Relaxed crystal structures

Ca2(C2O4)Cl2·2H2O (C2/m), relaxed in r2SCAN:
{"group": "C2/m", "cell": {"a": 9.78, "b": 7.346, "c": 6.93, "beta": 130.84}, "sites": [["Ca", "4i", 0.1365, 0, 0.8867], ["H", "8j", 0.0902, 0.2721, 0.5282], ["C", "4g", 0, 0.3942, 0], ["O", "4h", 0, 0.1894, 0.5], ["O", "8j", 0.1108, 0.3178, 0.9916], ["Cl", "4i", 0.2362, 0, 0.3785]]}

CaMg(AsO4)F (C2/c), relaxed in r2SCAN:
{"group": "C2/c", "cell": {"a": 6.698, "b": 8.944, "c": 7.066, "beta": 113.42}, "sites": [["Ca", "4e", 0, 0.3322, 0.25], ["Mg", "4a", 0, 0, 0], ["As", "4e", 0, 0.6787, 0.25], ["O", "8f", 0.1133, 0.2151, 0.6203], ["O", "8f", 0.179, 0.4379, 0.9231], ["F", "4e", 0, 0.0818, 0.25]]}
